Relaxed structures from a DFT study of W at the coincidence interface of Rh(111) with β-Si3N4(0001)

They can include metastable forms and reference structures, such as a clean host or a free molecule. Learned potentials proposed many of the starting structures, and made any amorphous part.

A periodic cell (N96Rh124Si72W), relaxed in r2SCAN with the first 67 atoms held:
293
Lattice="13.4368 0 0 -6.7184 11.6366 0 0 0 22.7301" pbc="T T T"
Rh 10.272 2.327 1.402
Rh 6.217 4.758 1.366
Rh -0.51 6.887 1.366
Rh 3.595 9.337 1.402
Rh -5.709 11.634 1.366
Rh -0.433 11.614 1.402
Rh -0.466 2.345 1.535
Rh 4.921 2.306 1.535
Rh 8.904 4.659 1.485
Rh 2.261 6.991 1.535
Rh -1.768 9.264 1.485
Rh 6.298 9.356 1.485
Rh 11.728 0.051 1.618
Rh 7.529 2.377 1.618
Rh 0.896 9.215 1.618
Rh 3.647 0.031 1.661
Rh 8.957 0.002 1.681
Rh 2.267 2.318 1.717
Rh -1.8 4.586 1.661
Rh 0.871 4.637 1.717
Rh 3.578 4.687 1.717
Rh -3.114 6.835 1.651
Rh 4.869 7.025 1.661
Rh 7.474 7.039 1.651
Rh -4.362 9.404 1.651
N 11.208 1.064 20.898
N 2.041 1.397 20.892
N 6.912 1.42 20.898
N 4.489 4.951 20.892
N 0.186 5.294 20.892
N 8.804 5.269 20.897
N -2.246 8.872 20.897
N 6.876 9.138 20.897
N 2.033 9.158 20.898
Si 5.164 1.6 20.961
Si -1.199 2.488 20.961
Si 9.484 3.67 20.998
Si -1.53 5.523 21.014
Si 5.545 6.323 21.014
Si 2.751 7.554 20.961
Si 5.152 9.348 20.998
Si -1.201 10.26 20.998
Si -4.018 11.432 21.014
N -2.229 3.908 21.07
N 4.496 7.736 21.07
N -2.269 11.634 21.07
N 2.239 3.881 22.198
N 8.957 0.002 22.286
Si 10.708 0.246 22.33
Si 7.87 1.396 22.33
Si 1.521 2.25 22.301
N -0.155 2.424 22.279
N 4.697 2.535 22.279
Si 4.01 4.075 22.301
Si 1.185 5.318 22.301
N 2.175 6.682 22.279
N -4.48 7.76 22.282
Si 1.574 10 22.33
N 9.006 2.753 22.417
Si 8.342 6.039 22.371
N 6.59 6.101 22.415
N -1.86 6.539 22.415
Si -2.683 8.087 22.371
Si 7.775 9.152 22.371
N 4.597 10.22 22.417
N -0.169 10.305 22.417
N -4.733 10.638 22.415
Rh 6.28 1.543 3.69
Rh 11.611 1.56 3.686
Rh 8.922 6.194 3.749
Rh -3.107 8.526 3.748
Rh 2.244 8.565 3.698
Rh 7.602 8.577 3.748
Rh 0.876 1.539 3.76
Rh 3.624 1.563 3.822
Rh 8.949 1.574 3.793
Rh -0.476 3.849 3.828
Rh 4.944 3.889 3.766
Rh 7.597 3.897 3.806
Rh 10.292 3.867 3.805
Rh -1.787 6.202 3.792
Rh 0.875 6.236 3.76
Rh 6.246 6.21 3.792
Rh 3.553 6.254 3.824
Rh -0.457 8.531 3.81
Rh 4.901 8.554 3.795
Rh -4.479 10.885 3.789
Rh -1.777 10.878 3.793
Rh 0.878 10.863 3.797
Rh 3.584 10.867 3.8
Rh 6.28 10.874 3.802
Rh 2.236 3.885 3.867
Rh 2.215 0.805 5.948
Rh 8.948 7.773 5.88
Rh 4.941 0.807 5.98
Rh 7.609 0.803 5.954
Rh 10.297 0.777 5.956
Rh 12.966 0.797 5.965
Rh 0.869 3.119 6.008
Rh 3.581 3.1 6.009
Rh 6.266 3.106 5.985
Rh 8.955 3.129 5.991
Rh 11.633 3.091 5.992
Rh 4.91 5.428 5.957
Rh 7.594 5.442 5.965
Rh 10.287 5.448 5.966
Rh -0.434 5.454 5.955
Rh 2.241 5.456 5.997
Rh -1.791 7.768 5.971
Rh 0.894 7.784 5.989
Rh 3.548 7.79 5.995
Rh 6.261 7.78 5.96
Rh -5.83 10.107 5.966
Rh -3.143 10.095 5.959
Rh -0.481 10.107 5.979
Rh 2.209 10.093 5.958
Rh 4.935 10.095 5.961
Rh 0.859 0.024 8.124
Rh 3.542 0.046 8.09
Rh 8.938 0.025 8.125
Rh 6.245 0.069 8.145
Rh -1.757 4.685 8.099
Rh 6.261 4.652 8.141
Rh -3.185 7.023 8.135
Rh -0.451 7.011 8.136
Rh 4.909 6.969 8.095
Rh 7.638 7.026 8.124
Rh -4.494 9.28 8.128
Rh 2.218 2.344 8.166
Rh 10.321 2.322 8.158
Rh 7.637 2.39 8.193
Rh 0.895 4.687 8.162
Rh 3.575 4.675 8.171
Rh 8.982 4.689 8.18
Rh 3.518 9.307 8.179
Rh 6.24 9.286 8.182
Rh -1.841 9.354 8.174
Rh 4.931 11.606 8.159
Rh -0.437 2.338 8.262
Rh 4.903 2.369 8.275
Rh 2.22 7.004 8.325
Rh 0.84 9.341 8.255
Rh 6.32 6.234 10.178
Rh -1.838 6.277 10.19
Rh -4.535 10.819 10.172
Rh 8.981 1.598 10.333
Rh 2.22 3.896 10.299
Rh 10.466 3.861 10.29
Rh 4.762 8.418 10.327
Rh 3.523 10.841 10.289
Rh -1.869 11.043 10.284
Rh 11.635 1.434 10.353
Rh 6.356 1.697 10.375
W 2.041 8.67 10.376
Rh 6.221 10.802 10.402
Rh 0.839 10.95 10.357
Rh 0.921 1.468 10.516
Rh 3.539 1.727 10.525
Rh -0.313 3.813 10.497
Rh 4.967 3.974 10.49
Rh 7.673 3.961 10.489
Rh 8.982 6.224 10.463
Rh 0.779 6.254 10.526
Rh 7.601 8.524 10.47
Rh -3.204 8.569 10.472
Rh -0.538 8.59 10.47
Rh 3.413 6.136 10.556
N 2.09 1.347 12.278
Si 9.32 3.651 12.322
N 4.498 4.999 12.286
N 8.623 5.236 12.274
N 0.156 5.271 12.294
Si -1.565 5.535 12.312
Si 5.629 6.332 12.319
N -2.154 8.7 12.275
N 7.009 9.218 12.312
Si 5.319 9.471 12.327
Si -1.122 10.087 12.316
Si -4.02 11.344 12.312
N 11.251 1.19 12.387
N 6.788 1.289 12.381
Si 5.092 1.52 12.37
Si -1.177 2.561 12.365
N 11.086 3.929 12.38
Si 2.91 7.402 12.446
N 4.637 7.816 12.43
N 2.124 8.955 12.354
N -2.238 11.473 12.383
N 2.253 3.857 13.589
N 2.259 11.582 13.594
Si 10.72 0.217 13.668
Si 7.892 1.342 13.67
Si 1.571 2.257 13.676
Si 3.981 4.071 13.675
Si 1.196 5.238 13.693
Si 8.251 6.136 13.708
N -4.452 7.723 13.668
Si -2.717 7.902 13.705
Si 7.971 9.143 13.727
Si 1.596 9.957 13.681
N -0.15 10.111 13.745
N 4.746 10.265 13.746
N -0.161 2.493 13.77
N 4.661 2.458 13.764
N 8.887 2.792 13.753
N -2.022 6.324 13.783
N 6.536 6.318 13.791
N 2.277 6.613 13.826
N -4.465 10.553 13.787
N -2.21 11.616 15.15
N 11.208 1.021 15.162
N 2.022 1.398 15.15
N 6.951 1.387 15.165
Si 5.21 1.594 15.183
Si -1.19 2.434 15.182
Si 9.442 3.658 15.175
N 11.198 3.846 15.153
N 4.5 4.889 15.151
N 0.228 5.286 15.163
N 8.737 5.27 15.162
Si -1.524 5.455 15.196
Si 5.525 6.32 15.197
Si 2.744 7.541 15.223
N 4.489 7.745 15.17
N -2.216 8.767 15.157
N 2.038 9.145 15.173
N 6.958 9.167 15.169
Si 5.21 9.36 15.177
Si -1.175 10.183 15.17
Si -3.963 11.433 15.194
Si 10.715 0.176 16.595
Si 7.928 1.398 16.599
Si 1.539 2.252 16.593
N -0.213 2.426 16.619
N 4.726 2.451 16.616
N 8.948 2.832 16.627
N 2.248 3.863 16.58
Si 3.999 4.054 16.594
Si 1.204 5.278 16.606
Si 8.26 6.132 16.604
N -1.999 6.326 16.632
N 6.506 6.306 16.637
N 2.232 6.708 16.647
N -4.469 7.742 16.603
Si -2.721 7.933 16.603
Si 7.93 9.163 16.613
Si 1.543 10.013 16.6
N -0.209 10.179 16.622
N 4.727 10.21 16.621
N -4.478 10.594 16.636
N 2.25 11.619 16.585
N 11.217 1.016 18.041
N 2.007 1.399 18.042
N 6.949 1.427 18.044
N 4.504 4.898 18.038
N 0.221 5.308 18.046
N -2.217 8.779 18.045
N 2.009 9.163 18.05
Si 5.195 1.598 18.062
Si -1.196 2.45 18.06
Si 9.455 3.677 18.074
N -2.236 3.871 18.085
N 8.73 5.279 18.051
Si -1.53 5.483 18.088
Si 5.53 6.329 18.086
Si 2.738 7.559 18.077
N 4.487 7.748 18.091
N 6.944 9.188 18.052
Si 5.193 9.358 18.075
Si -1.194 10.21 18.07
Si -3.984 11.433 18.087
N -2.234 11.626 18.084
Si 10.71 0.18 19.48
Si 7.928 1.42 19.483
Si 1.526 2.264 19.475
N -0.223 2.447 19.493
N 4.712 2.454 19.491
N 8.964 2.839 19.525
N 2.242 3.875 19.489
Si 3.996 4.062 19.477
Si 1.203 5.298 19.481
Si 8.261 6.141 19.491
N 6.512 6.313 19.534
N -2.006 6.354 19.531
N 2.236 6.722 19.502
N -4.476 7.755 19.512
Si -2.729 7.956 19.492
Si 7.913 9.167 19.496
Si 1.525 10.029 19.481
N -0.223 10.215 19.523
N 4.702 10.209 19.521
N -4.499 10.595 19.535
N 2.242 11.634 19.507

A periodic cell (N96Rh124Si72W), relaxed in r2SCAN with the first 67 atoms held:
293
Lattice="13.4368 0 0 -6.7184 11.6366 0 0 0 22.7301" pbc="T T T"
Rh 10.272 2.327 1.402
Rh 6.217 4.758 1.366
Rh -0.51 6.887 1.366
Rh 3.595 9.337 1.402
Rh -5.709 11.634 1.366
Rh -0.433 11.614 1.402
Rh -0.466 2.345 1.535
Rh 4.921 2.306 1.535
Rh 8.904 4.659 1.485
Rh 2.261 6.991 1.535
Rh -1.768 9.264 1.485
Rh 6.298 9.356 1.485
Rh 11.728 0.051 1.618
Rh 7.529 2.377 1.618
Rh 0.896 9.215 1.618
Rh 3.647 0.031 1.661
Rh 8.957 0.002 1.681
Rh 2.267 2.318 1.717
Rh -1.8 4.586 1.661
Rh 0.871 4.637 1.717
Rh 3.578 4.687 1.717
Rh -3.114 6.835 1.651
Rh 4.869 7.025 1.661
Rh 7.474 7.039 1.651
Rh -4.362 9.404 1.651
N 11.208 1.064 20.898
N 2.041 1.397 20.892
N 6.912 1.42 20.898
N 4.489 4.951 20.892
N 0.186 5.294 20.892
N 8.804 5.269 20.897
N -2.246 8.872 20.897
N 6.876 9.138 20.897
N 2.033 9.158 20.898
Si 5.164 1.6 20.961
Si -1.199 2.488 20.961
Si 9.484 3.67 20.998
Si -1.53 5.523 21.014
Si 5.545 6.323 21.014
Si 2.751 7.554 20.961
Si 5.152 9.348 20.998
Si -1.201 10.26 20.998
Si -4.018 11.432 21.014
N -2.229 3.908 21.07
N 4.496 7.736 21.07
N -2.269 11.634 21.07
N 2.239 3.881 22.198
N 8.957 0.002 22.286
Si 10.708 0.246 22.33
Si 7.87 1.396 22.33
Si 1.521 2.25 22.301
N -0.155 2.424 22.279
N 4.697 2.535 22.279
Si 4.01 4.075 22.301
Si 1.185 5.318 22.301
N 2.175 6.682 22.279
N -4.48 7.76 22.282
Si 1.574 10 22.33
N 9.006 2.753 22.417
Si 8.342 6.039 22.371
N 6.59 6.101 22.415
N -1.86 6.539 22.415
Si -2.683 8.087 22.371
Si 7.775 9.152 22.371
N 4.597 10.22 22.417
N -0.169 10.305 22.417
N -4.733 10.638 22.415
Rh 6.286 1.534 3.69
Rh 11.623 1.557 3.68
Rh -3.102 8.52 3.749
Rh 2.253 8.56 3.688
Rh 0.88 1.532 3.761
Rh 3.624 1.557 3.813
Rh 8.955 1.565 3.795
Rh -0.47 3.84 3.827
Rh 4.951 3.881 3.764
Rh 7.604 3.89 3.807
Rh 10.297 3.861 3.803
Rh -1.784 6.195 3.793
Rh 0.88 6.224 3.752
Rh 3.561 6.247 3.826
Rh 6.254 6.205 3.794
Rh 8.926 6.187 3.75
Rh -0.452 8.524 3.803
Rh 4.912 8.552 3.796
Rh 7.609 8.572 3.751
Rh -4.471 10.877 3.796
Rh -1.771 10.867 3.801
Rh 0.885 10.855 3.8
Rh 3.594 10.858 3.799
Rh 6.285 10.865 3.808
Rh 2.24 3.876 3.871
Rh 4.937 0.796 5.95
Rh 10.324 0.775 5.923
Rh -4.478 7.761 5.883
Rh 0.909 7.752 5.94
Rh 2.226 0.793 5.951
Rh 7.62 0.792 5.954
Rh 12.976 0.782 5.978
Rh 0.877 3.108 6.013
Rh 3.593 3.087 6.015
Rh 6.278 3.087 5.985
Rh 8.968 3.113 5.995
Rh 11.645 3.079 5.989
Rh -0.427 5.438 5.951
Rh 2.253 5.447 6.007
Rh 4.924 5.412 5.954
Rh 7.606 5.429 5.965
Rh 10.296 5.434 5.964
Rh -1.779 7.758 5.97
Rh 3.562 7.777 5.988
Rh 6.276 7.766 5.963
Rh -5.817 10.097 5.971
Rh -3.127 10.085 5.97
Rh -0.455 10.089 5.992
Rh 2.223 10.084 5.957
Rh 4.93 10.078 5.992
Rh 0.877 0.014 8.133
Rh 3.568 0.033 8.103
Rh 10.347 2.307 8.149
Rh 6.275 4.633 8.139
Rh -1.748 4.668 8.095
Rh 4.919 6.947 8.098
Rh -3.169 7.006 8.133
Rh -0.421 7.005 8.132
Rh 7.656 7.006 8.13
Rh -4.474 9.264 8.136
Rh 3.563 9.291 8.148
Rh 6.289 0.046 8.18
Rh 2.233 2.326 8.167
Rh 7.655 2.386 8.193
Rh 3.591 4.649 8.162
Rh 0.901 4.674 8.166
Rh 8.998 4.673 8.181
Rh -1.828 9.331 8.182
Rh 0.833 9.333 8.22
Rh 6.269 9.276 8.184
Rh 2.241 11.635 8.162
Rh 4.952 11.594 8.178
Rh -0.424 2.324 8.274
Rh 4.925 2.346 8.267
Rh 2.228 6.974 8.263
Rh 6.337 6.205 10.184
Rh -1.816 6.261 10.182
Rh -4.523 10.804 10.182
W 0.906 10.921 10.199
Rh 9.003 1.548 10.341
Rh 2.243 3.88 10.295
Rh 10.482 3.856 10.296
Rh 4.818 8.409 10.296
Rh 3.557 10.81 10.336
Rh -1.814 11.028 10.319
Rh 11.648 1.403 10.359
Rh 6.409 1.617 10.362
Rh 2.124 8.602 10.354
Rh 0.942 1.474 10.508
Rh 3.559 1.704 10.509
Rh -0.293 3.832 10.517
Rh 7.692 3.917 10.47
Rh 4.973 3.961 10.51
Rh 3.478 6.096 10.511
Rh 0.815 6.225 10.513
Rh 8.997 6.213 10.458
Rh 7.602 8.496 10.474
Rh -3.148 8.558 10.46
Rh -0.492 8.631 10.49
Rh 6.295 10.777 10.475
N 2.074 1.366 12.282
Si 9.306 3.686 12.328
N 4.488 4.995 12.279
N 0.141 5.272 12.279
N 8.625 5.272 12.28
Si -1.583 5.554 12.317
Si 5.59 6.349 12.313
N -2.199 8.705 12.302
N 6.963 9.278 12.287
Si 5.25 9.484 12.331
Si -4.039 11.367 12.317
N 11.228 1.208 12.391
N 6.772 1.298 12.397
Si 5.081 1.54 12.369
Si -1.196 2.576 12.366
N 11.074 3.946 12.384
Si 2.811 7.508 12.368
N 4.584 7.826 12.384
N 2.142 9.079 12.394
Si -1.175 10.076 12.365
N -2.259 11.49 12.399
N 2.237 3.877 13.589
N 2.236 11.63 13.628
Si 10.697 0.241 13.68
Si 7.875 1.377 13.685
Si 1.553 2.277 13.678
Si 3.964 4.085 13.676
Si 1.189 5.266 13.677
Si 8.221 6.16 13.709
N 8.943 7.75 13.67
Si -2.757 7.914 13.725
Si 7.934 9.176 13.716
Si 1.572 10.004 13.696
N -0.179 2.506 13.77
N 4.643 2.472 13.765
N 8.867 2.826 13.755
N -2.044 6.342 13.788
N 6.505 6.344 13.781
N 2.248 6.659 13.77
N -0.181 10.141 13.769
N 4.727 10.29 13.759
N -4.492 10.576 13.787
N 4.481 4.906 15.149
N 11.194 1.041 15.171
N 2.005 1.417 15.151
N 6.93 1.414 15.174
Si 5.189 1.61 15.187
Si -1.204 2.452 15.186
Si 9.428 3.682 15.177
N 11.184 3.865 15.157
N 0.218 5.306 15.152
N 8.716 5.292 15.16
Si -1.534 5.472 15.197
Si 5.501 6.341 15.194
Si 2.72 7.565 15.189
N 4.468 7.765 15.157
N -2.242 8.783 15.169
N 2.018 9.171 15.179
N 6.936 9.186 15.166
Si 5.188 9.378 15.18
Si -1.2 10.202 15.19
Si -3.986 11.451 15.196
N -2.235 11.633 15.161
Si 10.7 0.191 16.601
Si 7.914 1.414 16.603
Si 1.527 2.267 16.595
N -0.224 2.442 16.622
N 4.71 2.465 16.622
N 8.937 2.848 16.627
N 2.235 3.877 16.58
Si 3.984 4.069 16.595
Si 1.195 5.295 16.596
Si 8.242 6.146 16.605
N -2.01 6.338 16.636
N 6.489 6.321 16.632
N 2.222 6.724 16.624
N 8.952 7.755 16.607
Si -2.737 7.944 16.613
Si 7.914 9.175 16.609
Si 1.529 10.027 16.607
N -0.225 10.194 16.633
N 4.712 10.225 16.628
N -4.496 10.607 16.636
N 2.235 11.635 16.595
N 11.209 1.026 18.047
N 1.998 1.408 18.041
N 6.939 1.438 18.048
N 4.495 4.907 18.04
N 0.216 5.319 18.042
N 8.719 5.288 18.049
N 1.999 9.17 18.05
Si 5.185 1.608 18.064
Si -1.204 2.46 18.063
Si 9.447 3.687 18.074
N 11.194 3.88 18.087
Si -1.536 5.491 18.088
Si 5.52 6.338 18.086
Si 2.729 7.566 18.064
N 4.478 7.756 18.087
N -2.228 8.788 18.053
N 6.934 9.194 18.052
Si 5.183 9.366 18.076
Si -1.204 10.219 18.079
Si -3.994 11.441 18.087
N -2.245 11.634 18.089
N 8.956 0.001 19.509
Si 10.705 0.184 19.482
Si 7.924 1.424 19.482
Si 1.522 2.268 19.476
N -0.227 2.452 19.494
N 4.706 2.459 19.495
N 8.96 2.844 19.524
N 2.238 3.88 19.489
Si 3.991 4.066 19.477
Si 1.2 5.304 19.477
Si 8.256 6.144 19.492
N 6.507 6.318 19.532
N -2.01 6.357 19.534
N 2.234 6.727 19.496
N 8.955 7.758 19.515
Si -2.735 7.958 19.495
Si 7.908 9.171 19.494
Si 1.522 10.032 19.483
N -0.226 10.219 19.526
N 4.697 10.212 19.525
N -4.504 10.599 19.534

A slab (N96Rh124Si72W), relaxed in r2SCAN with the first 67 atoms held:
293
Lattice="13.4368 0 0 -6.7184 11.6366 0 0 0 34" pbc="T T F"
N 11.208 1.063 15.329
N 2.041 1.396 15.323
N 6.912 1.42 15.329
N 4.489 4.951 15.323
N 0.187 5.293 15.323
N 8.804 5.268 15.328
N -2.246 8.872 15.328
N 6.876 9.137 15.328
N 2.033 9.157 15.329
Si 5.164 1.599 15.392
Si -1.199 2.487 15.392
Si 9.484 3.669 15.429
Si -1.53 5.523 15.445
Si 5.546 6.323 15.445
Si 2.751 7.554 15.392
Si 5.152 9.348 15.429
Si -1.201 10.26 15.429
Si -4.018 11.432 15.445
N -2.229 3.907 15.501
N 4.496 7.736 15.501
N -2.269 11.634 15.501
N 2.239 3.88 16.629
N 8.957 0.001 16.717
Si 1.521 2.249 16.732
N -0.155 2.424 16.71
N 4.697 2.535 16.71
Si 4.01 4.074 16.732
Si 1.185 5.317 16.732
N 2.175 6.682 16.71
N -4.48 7.759 16.713
Si 10.708 0.245 16.761
Si 7.87 1.396 16.761
N 9.006 2.753 16.848
Si 8.342 6.039 16.802
N 6.59 6.101 16.846
N -1.86 6.539 16.846
Si -2.683 8.087 16.802
Si 7.775 9.151 16.802
Si 1.574 9.999 16.761
N 4.597 10.22 16.848
N -0.169 10.304 16.848
N -4.733 10.638 16.846
Rh 6.217 4.757 18.527
Rh -0.51 6.887 18.527
Rh -5.709 11.633 18.527
Rh 10.272 2.327 18.563
Rh 8.904 4.658 18.646
Rh -1.767 9.263 18.646
Rh 3.595 9.336 18.563
Rh 6.298 9.356 18.646
Rh -0.433 11.614 18.563
Rh -0.466 2.344 18.696
Rh 4.921 2.306 18.696
Rh 2.261 6.99 18.696
Rh 3.647 0.03 18.823
Rh 8.957 0.001 18.842
Rh 11.728 0.05 18.779
Rh 7.529 2.376 18.779
Rh -1.799 4.586 18.823
Rh -3.114 6.835 18.813
Rh 4.869 7.025 18.823
Rh 7.474 7.038 18.813
Rh 0.896 9.214 18.779
Rh -4.362 9.404 18.813
Rh 2.267 2.317 18.878
Rh 0.871 4.637 18.878
Rh 3.578 4.686 18.878
N 4.478 -0.001 6.502
N -2.242 3.881 6.502
N 4.48 7.76 6.502
N 11.188 1.04 6.701
N 2.023 1.425 6.703
N 6.942 1.414 6.701
N 4.473 4.921 6.703
N 0.22 5.294 6.703
N 8.74 5.308 6.708
N -2.248 8.797 6.708
N 2.022 9.186 6.701
N 6.943 9.172 6.708
Si 5.36 1.446 6.944
Si 12.006 2.394 6.944
Si 2.786 7.801 6.943
Si 2.786 0.041 6.952
Si 9.504 3.922 6.951
Si -1.36 5.326 6.952
Si 5.29 6.275 6.952
Si 5.361 9.204 6.951
Si -1.43 10.151 6.951
N 8.957 0.001 8.095
Si 10.697 0.184 8.064
Si 7.928 1.417 8.064
Si 1.528 2.28 8.065
N 2.239 3.88 8.096
Si 3.98 4.064 8.064
Si 1.209 5.296 8.064
Si 8.245 6.16 8.071
N -4.48 7.759 8.102
Si -2.739 7.942 8.071
Si 7.928 9.175 8.071
Si 1.527 10.039 8.064
N 4.666 2.421 8.159
N -0.239 2.508 8.159
N 9.007 2.833 8.166
N -2.053 6.3 8.17
N 6.48 6.388 8.169
N 2.289 6.712 8.159
N 4.666 10.179 8.167
N -0.239 10.265 8.167
N -4.429 10.59 8.17
N 4.478 0.001 9.573
N 11.225 0.995 9.583
N 1.966 1.418 9.585
N 6.963 1.469 9.583
Si 5.214 1.614 9.627
Si -1.211 2.437 9.627
Si 9.432 3.711 9.636
N -2.241 3.88 9.573
N 4.507 4.875 9.584
N 0.243 5.347 9.584
N 8.684 5.298 9.59
Si -1.506 5.494 9.639
Si 5.508 6.316 9.639
Si 2.713 7.59 9.627
N 4.478 7.759 9.573
N -2.212 8.753 9.59
N 1.965 9.177 9.583
N 6.962 9.225 9.59
Si 5.214 9.372 9.637
Si -1.211 10.194 9.637
Si -4.005 11.467 9.639
N 8.957 0.001 11.035
Si 10.702 0.186 11.025
Si 7.925 1.42 11.024
Si 1.527 2.274 11.025
N 2.239 3.88 11.039
Si 3.985 4.067 11.025
Si 1.204 5.299 11.025
Si 8.246 6.154 11.033
N -4.479 7.759 11.044
Si -2.735 7.946 11.033
Si 7.923 9.177 11.033
Si 1.526 10.035 11.025
N -0.227 2.453 11.051
N 4.707 2.458 11.051
N 8.955 2.85 11.064
N -2.011 6.339 11.068
N 6.493 6.332 11.067
N 2.235 6.729 11.051
N -0.227 10.212 11.064
N 4.707 10.216 11.064
N -4.484 10.606 11.067
N 4.475 -0.001 12.518
N 11.213 1.024 12.472
N 1.995 1.408 12.473
N 6.943 1.444 12.472
Si 5.189 1.607 12.495
Si -1.205 2.461 12.495
Si 9.451 3.693 12.513
N -2.24 3.884 12.518
N 4.501 4.905 12.473
N 0.22 5.326 12.473
N 8.72 5.292 12.48
Si -1.53 5.494 12.521
Si 5.521 6.337 12.52
Si 2.732 7.572 12.495
N 4.481 7.757 12.518
N -2.224 8.787 12.48
N 1.997 9.173 12.472
N 6.939 9.198 12.48
Si 5.189 9.364 12.513
Si -1.205 10.22 12.513
Si -3.993 11.446 12.521
N 8.957 0.001 13.941
Si 10.705 0.185 13.911
Si 7.924 1.424 13.911
Si 1.523 2.269 13.908
N -0.227 2.453 13.924
N 4.707 2.458 13.925
N 2.239 3.88 13.929
Si 3.992 4.066 13.908
Si 1.202 5.305 13.908
Si 8.258 6.146 13.924
N 2.235 6.729 13.924
N -4.48 7.759 13.948
Si -2.733 7.96 13.924
Si 7.91 9.171 13.924
Si 1.524 10.032 13.911
N 8.961 2.844 13.956
N 6.509 6.319 13.964
N -2.008 6.358 13.964
N -0.225 10.221 13.956
N 4.698 10.213 13.956
N -4.502 10.599 13.964
Rh 6.273 1.531 20.84
Rh 11.629 1.552 20.839
Rh 2.251 8.543 20.839
Rh 0.889 1.524 20.924
Rh 4.949 3.884 20.923
Rh 0.877 6.219 20.922
Rh 8.921 6.186 20.914
Rh -3.103 8.508 20.913
Rh 7.617 8.569 20.913
Rh 3.631 1.541 20.982
Rh 8.954 1.552 20.962
Rh -0.48 3.837 20.982
Rh 2.238 3.873 21.035
Rh 7.599 3.887 20.968
Rh 10.285 3.85 20.955
Rh -1.785 6.184 20.961
Rh 3.564 6.249 20.982
Rh 6.25 6.203 20.962
Rh -0.451 8.511 20.968
Rh 4.915 8.557 20.952
Rh -4.468 10.874 20.961
Rh -1.765 10.855 20.956
Rh 0.891 10.852 20.962
Rh 3.589 10.858 20.965
Rh 6.288 10.864 20.97
Rh -0.444 0.771 23.141
Rh 2.243 0.775 23.145
Rh 4.946 0.771 23.147
Rh 7.629 0.767 23.144
Rh 10.29 0.759 23.143
Rh 6.268 3.1 23.14
Rh 8.947 3.104 23.145
Rh 11.635 3.079 23.149
Rh -0.448 5.42 23.146
Rh 4.92 5.427 23.146
Rh 10.291 5.413 23.132
Rh 0.891 7.75 23.14
Rh 3.573 7.771 23.146
Rh 6.266 7.767 23.13
Rh 8.957 7.752 23.093
Rh -3.122 10.076 23.133
Rh -0.451 10.067 23.145
Rh 2.234 10.094 23.145
Rh 4.939 10.085 23.146
Rh 0.883 3.097 23.169
Rh 3.588 3.089 23.169
Rh 2.244 5.438 23.168
Rh 7.595 5.432 23.154
Rh -1.789 7.734 23.154
Rh -5.808 10.092 23.157
Rh 0.909 0 25.323
Rh -0.461 2.316 25.316
Rh 2.241 2.324 25.338
Rh 4.936 2.312 25.315
Rh 7.621 2.297 25.331
Rh 10.283 2.3 25.313
Rh 0.897 4.645 25.337
Rh 3.577 4.649 25.335
Rh 8.954 4.645 25.318
Rh -1.786 4.659 25.322
Rh 6.257 4.657 25.322
Rh -3.145 6.973 25.299
Rh -0.452 6.963 25.323
Rh 2.242 6.988 25.314
Rh 4.934 6.967 25.322
Rh 7.615 6.986 25.298
Rh -4.472 9.297 25.301
Rh -1.788 9.303 25.32
Rh 0.91 9.323 25.331
Rh 3.574 9.329 25.312
Rh 6.269 9.307 25.32
Rh -3.15 11.629 25.322
Rh -0.424 11.626 25.312
Rh 4.904 11.634 25.331
W 2.238 11.632 25.38
Rh 0.893 1.548 27.474
Rh 3.589 1.544 27.477
Rh 6.269 1.544 27.489
Rh 8.957 1.536 27.49
Rh 11.642 1.551 27.489
Rh -0.457 3.873 27.478
Rh 2.239 3.878 27.492
Rh 4.928 3.874 27.472
Rh 7.606 3.888 27.472
Rh 10.304 3.888 27.471
Rh -1.792 6.206 27.465
Rh 0.896 6.208 27.471
Rh 3.585 6.212 27.476
Rh 6.273 6.203 27.465
Rh 8.956 6.201 27.459
Rh -3.137 8.529 27.46
Rh -0.457 8.519 27.474
Rh 2.243 8.533 27.485
Rh 4.935 8.523 27.471
Rh 7.615 8.529 27.462
Rh -4.483 10.857 27.468
Rh -1.805 10.856 27.471
Rh 0.905 10.864 27.489
Rh 3.573 10.865 27.49
Rh 6.284 10.858 27.473
